Relaxed crystal structures

Bi3Te2S (P-3m1), relaxed in r2SCAN:
{"group": "P-3m1", "cell": {"a": 4.33, "c": 24.867}, "sites": [["Bi", "2c", 0, 0, 0.1066], ["Bi", "2d", "1/3", "2/3", 0.2749], ["Bi", "2d", "1/3", "2/3", 0.5342], ["Te", "2c", 0, 0, 0.346], ["Te", "2d", "1/3", "2/3", 0.8086], ["S", "2d", "1/3", "2/3", 0.0575]]}
